Relaxed structures from a DFT study of SiF2N(CH3)2 adsorbed on Ni/Si-terminated NiSi(010) (axes b < a < c)

They can include metastable forms and reference structures, such as a clean host or a free molecule. Learned potentials proposed many of the starting structures, and made any amorphous part.

A slab (C2F2H6NNi40Si41), relaxed in rev-vdW-DF2 with the first 32 atoms held:
92
Lattice="11.2008 0 0 -5.6004 10.3126 0 0 0 22.5" pbc="T T F"
Ni 1.742 0.04 6
Ni 7.342 0.04 6
Si -0.473 0.931 6
Si 5.128 0.931 6
Ni 1.058 2.618 6
Ni 6.659 2.618 6
Si 3.273 3.509 6
Si 8.873 3.509 6
Ni 1.742 5.196 6
Ni 7.343 5.196 6
Si -0.473 6.087 6
Si 5.128 6.087 6
Ni 1.058 7.774 6
Ni 6.659 7.774 6
Si -2.328 8.666 6
Si 3.273 8.666 6
Si 2.328 1.647 7.682
Si 7.928 1.647 7.682
Ni -1.058 2.538 7.682
Ni 4.542 2.538 7.682
Si 0.473 4.225 7.682
Si 6.073 4.225 7.682
Ni -1.742 5.117 7.682
Ni 3.858 5.117 7.682
Si -3.273 6.803 7.682
Si 2.328 6.803 7.682
Ni -1.058 7.695 7.682
Ni 4.542 7.695 7.682
Si 0.473 9.382 7.682
Si 6.073 9.382 7.682
Ni -1.742 10.273 7.682
Ni 3.858 10.273 7.682
Si 5.121 0.946 9.345
Ni 6.652 2.627 9.334
Si 3.263 3.518 9.347
Si 8.851 3.529 9.327
Si -0.45 6.093 9.343
Ni 6.645 7.787 9.347
Si -2.356 8.677 9.336
Ni 7.35 0.044 9.37
Ni 1.734 0.05 9.362
Si -0.471 0.908 9.367
Ni 1.052 2.624 9.351
Ni 1.758 5.208 9.354
Ni 7.338 5.217 9.366
Si 5.127 6.098 9.355
Ni 1.08 7.788 9.401
Si 3.287 8.677 9.365
Si 7.955 1.649 11.014
Ni 4.508 2.544 11.019
Ni -1.065 2.553 10.963
Si 0.463 4.229 11.016
Si 6.088 4.173 11.024
Ni -1.717 5.126 11.012
Ni -1.083 7.701 10.98
Si 0.401 9.422 11.002
Ni -1.765 10.296 11.022
Si 2.307 1.65 11.057
Ni 3.894 5.115 11.053
Si -3.271 6.822 11.053
Si 2.374 6.788 11.064
Ni 4.53 7.692 11.077
Si 6.086 9.343 11.063
Ni 3.893 10.259 11.112
Ni 7.279 0.097 12.524
Ni 7.407 5.177 12.537
Ni 1.025 7.839 12.477
Ni 1.722 0.062 12.607
Si -0.398 1.005 12.633
Ni 6.686 2.626 12.571
Ni 1.057 2.692 12.591
Ni 1.723 5.224 12.569
Si 5.337 6.029 12.584
Si -0.399 6.086 12.64
Si -2.379 8.648 12.638
Si 5.158 0.937 12.695
Si 8.847 3.433 12.678
Si 3.202 3.491 12.687
Ni 6.681 7.819 12.74
Si 3.155 8.696 12.719
H 3.572 6.382 14.637
N 3.806 8.516 14.563
Si 5.729 8.371 14.651
H 9.304 0.304 14.98
H 2.099 7.32 15.011
C 3.191 7.278 15.149
H 2.19 9.705 15.285
C 3.288 9.676 15.362
F -5.139 9.754 15.433
F 5.865 7.317 15.877
H 3.442 7.213 16.215
H 3.584 9.553 16.414

A slab (C2F2H6NNi40Si41), relaxed in rev-vdW-DF2 with the first 32 atoms held:
92
Lattice="11.2008 0 0 -5.6004 10.3126 0 0 0 22.5" pbc="T T F"
Ni 1.742 0.04 6
Ni 7.342 0.04 6
Si -0.473 0.931 6
Si 5.128 0.931 6
Ni 1.058 2.618 6
Ni 6.659 2.618 6
Si 3.273 3.509 6
Si 8.873 3.509 6
Ni 1.742 5.196 6
Ni 7.343 5.196 6
Si -0.473 6.087 6
Si 5.128 6.087 6
Ni 1.058 7.774 6
Ni 6.659 7.774 6
Si -2.328 8.666 6
Si 3.273 8.666 6
Si 2.328 1.647 7.682
Si 7.928 1.647 7.682
Ni -1.058 2.538 7.682
Ni 4.542 2.538 7.682
Si 0.473 4.225 7.682
Si 6.073 4.225 7.682
Ni -1.742 5.117 7.682
Ni 3.858 5.117 7.682
Si -3.273 6.803 7.682
Si 2.328 6.803 7.682
Ni -1.058 7.695 7.682
Ni 4.542 7.695 7.682
Si 0.473 9.382 7.682
Si 6.073 9.382 7.682
Ni -1.742 10.273 7.682
Ni 3.858 10.273 7.682
Si 5.162 0.943 9.32
Ni 6.678 2.635 9.347
Si 3.247 3.519 9.316
Ni 1.74 5.207 9.344
Ni 7.363 5.2 9.342
Si -0.453 6.09 9.339
Si 5.144 6.102 9.34
Si -2.357 8.667 9.338
Ni 1.714 0.048 9.395
Ni 7.364 0.049 9.37
Si -0.508 0.94 9.392
Ni 1.031 2.624 9.368
Si 8.897 3.496 9.378
Ni 1.072 7.788 9.384
Ni 6.646 7.79 9.358
Si 3.284 8.683 9.363
Ni 4.541 2.559 10.948
Si 2.386 1.692 10.988
Si 0.463 4.216 11.039
Si 6.064 4.24 11.003
Ni -1.72 5.121 11.018
Ni 3.875 5.11 10.976
Si -3.256 6.795 11.021
Si 2.351 6.782 11.05
Ni -1.075 7.679 10.993
Ni 4.51 7.689 11.048
Si 0.413 9.395 11.005
Ni -1.73 10.285 10.954
Si 7.923 1.644 11.054
Si 6.027 9.361 11.066
Ni 3.877 10.288 11.143
Ni -1.089 2.53 11.155
Ni 1.811 0.086 12.459
Ni 7.242 0.09 12.545
Ni 1.136 2.66 12.55
Ni 6.6 2.664 12.547
Ni 1.026 7.816 12.509
Si 8.723 3.554 12.64
Ni 1.761 5.202 12.571
Ni 7.306 5.255 12.571
Si 5.178 6.045 12.64
Ni 6.678 7.79 12.563
Si -2.387 8.641 12.631
Si -0.307 0.917 12.744
Si 5.112 0.938 12.663
Si 3.276 3.479 12.688
Si -0.381 6.057 12.668
Si 3.14 8.671 12.69
N 10.402 0.506 14.644
H 8.368 1.167 14.558
Si 4.266 9.027 14.689
H 9.554 2.414 15.045
H 1.252 0.17 15.145
C 9.28 1.354 15.149
F 5.623 8.28 15.141
H 0.66 1.833 15.439
C 0.403 0.765 15.503
F 3.365 8.963 16.022
H 9.081 1.122 16.205
H 0.171 0.498 16.546

A slab (C2F2H6NNi40Si41), relaxed in rev-vdW-DF2 with the first 32 atoms held:
92
Lattice="11.2008 0 0 -5.6004 10.3126 0 0 0 22.5" pbc="T T F"
Ni 1.742 0.04 6
Ni 7.342 0.04 6
Si -0.473 0.931 6
Si 5.128 0.931 6
Ni 1.058 2.618 6
Ni 6.659 2.618 6
Si 3.273 3.509 6
Si 8.873 3.509 6
Ni 1.742 5.196 6
Ni 7.343 5.196 6
Si -0.473 6.087 6
Si 5.128 6.087 6
Ni 1.058 7.774 6
Ni 6.659 7.774 6
Si -2.328 8.666 6
Si 3.273 8.666 6
Si 2.328 1.647 7.682
Si 7.928 1.647 7.682
Ni -1.058 2.538 7.682
Ni 4.542 2.538 7.682
Si 0.473 4.225 7.682
Si 6.073 4.225 7.682
Ni -1.742 5.117 7.682
Ni 3.858 5.117 7.682
Si -3.273 6.803 7.682
Si 2.328 6.803 7.682
Ni -1.058 7.695 7.682
Ni 4.542 7.695 7.682
Si 0.473 9.382 7.682
Si 6.073 9.382 7.682
Ni -1.742 10.273 7.682
Ni 3.858 10.273 7.682
Ni 7.363 0.043 9.342
Ni 1.74 0.051 9.344
Si -0.453 0.933 9.339
Si 5.144 0.946 9.34
Si 8.844 3.511 9.338
Si -0.438 6.099 9.32
Ni 1.078 7.792 9.347
Si -2.354 8.676 9.316
Ni 1.072 2.632 9.384
Ni 6.646 2.634 9.358
Si 3.284 3.526 9.363
Ni 1.764 5.206 9.37
Ni 7.315 5.204 9.395
Si 5.093 6.096 9.392
Ni 6.632 7.78 9.368
Si 3.297 8.653 9.379
Ni -1.059 7.715 10.948
Si 2.352 1.626 11.05
Si 7.945 1.639 11.021
Ni -1.075 2.522 10.993
Ni 4.51 2.533 11.048
Si 0.413 4.239 11.005
Ni -1.729 5.129 10.953
Si -3.214 6.848 10.988
Si 0.464 9.396 11.003
Si 6.064 9.372 11.039
Ni -1.726 10.267 10.976
Ni 3.881 10.277 11.018
Si 6.027 4.205 11.066
Ni 3.878 5.132 11.143
Si 2.323 6.8 11.055
Ni 4.512 7.686 11.156
Ni 1.026 2.659 12.509
Ni 1.641 5.247 12.546
Ni 7.412 5.242 12.458
Ni 0.999 7.819 12.548
Ni 6.737 7.816 12.549
Ni 1.762 0.045 12.571
Ni 7.306 0.099 12.571
Si 5.178 0.889 12.64
Ni 6.678 2.634 12.563
Si 8.815 3.485 12.631
Si 3.122 8.71 12.64
Si -0.381 0.901 12.668
Si 3.139 3.515 12.69
Si -0.489 6.094 12.664
Si 5.295 6.073 12.743
Si -2.323 8.635 12.687
N 4.808 5.661 14.644
H 2.778 6.335 14.562
Si 4.263 3.872 14.69
F 5.615 3.12 15.146
H 6.857 5.312 15.139
H 3.972 7.574 15.05
C 3.692 6.516 15.153
H 6.278 6.98 15.435
C 6.013 5.913 15.5
F 3.357 3.813 16.02
H 3.492 6.283 16.208
H 5.784 5.647 16.543

A slab (C2F2H6NNi40Si41), relaxed in rev-vdW-DF2 with the first 32 atoms held:
92
Lattice="11.2008 0 0 -5.6004 10.3126 0 0 0 22.5" pbc="T T F"
Ni 1.742 0.04 6
Ni 7.342 0.04 6
Si -0.473 0.931 6
Si 5.128 0.931 6
Ni 1.058 2.618 6
Ni 6.659 2.618 6
Si 3.273 3.509 6
Si 8.873 3.509 6
Ni 1.742 5.196 6
Ni 7.343 5.196 6
Si -0.473 6.087 6
Si 5.128 6.087 6
Ni 1.058 7.774 6
Ni 6.659 7.774 6
Si -2.328 8.666 6
Si 3.273 8.666 6
Si 2.328 1.647 7.682
Si 7.928 1.647 7.682
Ni -1.058 2.538 7.682
Ni 4.542 2.538 7.682
Si 0.473 4.225 7.682
Si 6.073 4.225 7.682
Ni -1.742 5.117 7.682
Ni 3.858 5.117 7.682
Si -3.273 6.803 7.682
Si 2.328 6.803 7.682
Ni -1.058 7.695 7.682
Ni 4.542 7.695 7.682
Si 0.473 9.382 7.682
Si 6.073 9.382 7.682
Ni -1.742 10.273 7.682
Ni 3.858 10.273 7.682
Ni 7.37 0.044 9.343
Si 5.154 0.945 9.328
Ni 1.044 2.622 9.348
Si 3.258 3.516 9.334
Si 8.864 3.503 9.349
Ni 7.35 5.203 9.347
Si -0.447 6.101 9.338
Si -2.354 8.672 9.332
Ni 1.722 0.05 9.361
Si -0.49 0.923 9.376
Ni 6.669 2.629 9.359
Ni 1.751 5.207 9.35
Si 5.136 6.115 9.355
Ni 1.082 7.798 9.392
Ni 6.648 7.792 9.365
Si 3.307 8.674 9.386
Si 2.344 1.679 11.019
Ni -1.076 2.537 11.037
Ni 4.53 2.561 10.996
Si 0.464 4.21 11.024
Si 6.088 4.21 11.036
Ni -1.721 5.112 10.992
Ni 3.89 5.123 11.002
Si -3.244 6.791 11.021
Si 2.359 6.789 11.045
Ni -1.078 7.708 10.985
Si 0.429 9.437 11.007
Ni -1.749 10.292 10.959
Si 7.912 1.603 11.07
Ni 4.516 7.711 11.143
Si 6.088 9.362 11.073
Ni 3.885 10.263 11.137
Ni 1.013 7.824 12.473
Ni 1.815 0.091 12.559
Si 5.122 0.935 12.623
Si -0.292 0.977 12.615
Ni 6.645 2.635 12.6
Ni 1.124 2.697 12.595
Ni 1.734 5.227 12.556
Ni 7.373 5.216 12.573
Si 5.253 6.026 12.642
Si -0.404 6.074 12.629
Ni 6.709 7.779 12.574
Ni 7.232 0.077 12.707
Si 3.257 3.525 12.69
Si 8.791 3.482 12.655
Si -2.374 8.632 12.655
Si 3.126 8.672 12.759
N 3.479 8.67 14.689
H 5.297 9.784 14.792
Si 2.334 10.21 14.778
H 5.489 8.009 14.915
H 1.862 7.312 15.019
H 3.492 6.576 15.075
C 4.857 8.868 15.203
C 2.898 7.463 15.349
F 8.923 0.964 15.487
F 1.34 9.794 15.981
H 4.828 8.947 16.3
H 2.917 7.603 16.439

A slab (C2F2H6NNi40Si41), relaxed in rev-vdW-DF2 with the first 32 atoms held:
92
Lattice="11.2008 0 0 -5.6004 10.3126 0 0 0 22.5" pbc="T T F"
Ni 1.742 0.04 6
Ni 7.342 0.04 6
Si -0.473 0.931 6
Si 5.128 0.931 6
Ni 1.058 2.618 6
Ni 6.659 2.618 6
Si 3.273 3.509 6
Si 8.873 3.509 6
Ni 1.742 5.196 6
Ni 7.343 5.196 6
Si -0.473 6.087 6
Si 5.128 6.087 6
Ni 1.058 7.774 6
Ni 6.659 7.774 6
Si -2.328 8.666 6
Si 3.273 8.666 6
Si 2.328 1.647 7.682
Si 7.928 1.647 7.682
Ni -1.058 2.538 7.682
Ni 4.542 2.538 7.682
Si 0.473 4.225 7.682
Si 6.073 4.225 7.682
Ni -1.742 5.117 7.682
Ni 3.858 5.117 7.682
Si -3.273 6.803 7.682
Si 2.328 6.803 7.682
Ni -1.058 7.695 7.682
Ni 4.542 7.695 7.682
Si 0.473 9.382 7.682
Si 6.073 9.382 7.682
Ni -1.742 10.273 7.682
Ni 3.858 10.273 7.682
Ni 7.35 0.047 9.341
Si 5.146 0.917 9.334
Ni 1.034 2.624 9.339
Si 3.222 3.512 9.32
Si 5.157 6.109 9.32
Ni 6.676 7.794 9.344
Si 3.27 8.693 9.337
Ni 1.75 0.053 9.363
Si -0.47 0.927 9.351
Ni 6.673 2.623 9.384
Si 8.881 3.527 9.355
Ni 1.716 5.209 9.38
Ni 7.367 5.208 9.385
Si -0.5 6.09 9.387
Ni 1.038 7.783 9.376
Si -2.313 8.658 9.368
Ni 4.509 2.514 10.931
Ni 3.866 5.133 10.941
Ni -1.09 2.524 11.036
Si 5.988 4.244 10.989
Si 2.383 6.839 10.995
Ni 4.544 7.727 10.976
Si 0.44 9.391 11.024
Si 6.109 9.37 11.036
Ni -1.739 10.274 11.015
Si 7.919 1.574 11.059
Si 2.311 1.679 11.064
Si 0.469 4.168 11.058
Si -3.267 6.815 11.059
Ni -1.092 7.687 11.127
Ni 3.907 10.279 11.066
Ni -1.701 5.122 11.16
Ni 6.53 2.627 12.483
Si 8.588 3.5 12.511
Ni 1.852 5.213 12.469
Ni 7.217 5.259 12.534
Ni 1.118 7.831 12.528
Ni 7.309 0.032 12.599
Ni 1.784 0.083 12.586
Si -0.294 0.911 12.63
Si 3.307 3.475 12.629
Ni 6.635 7.807 12.589
Si 5.144 0.858 12.704
Si -0.273 6.08 12.696
Si 5.095 6.102 12.679
Si 3.248 8.636 12.698
Si -2.416 8.655 12.735
Ni 1.088 2.715 12.785
F 9.415 3.199 14.3
Si -0.082 3.611 14.422
H -2.648 5.516 14.557
N -0.506 5.483 14.552
H 1.567 5.784 15.023
C -1.807 5.82 15.201
H -1.861 6.909 15.347
H 0.525 7.209 15.282
C 0.58 6.114 15.38
F 0.075 3.311 16.005
H -1.887 5.308 16.171
H 0.448 5.817 16.429
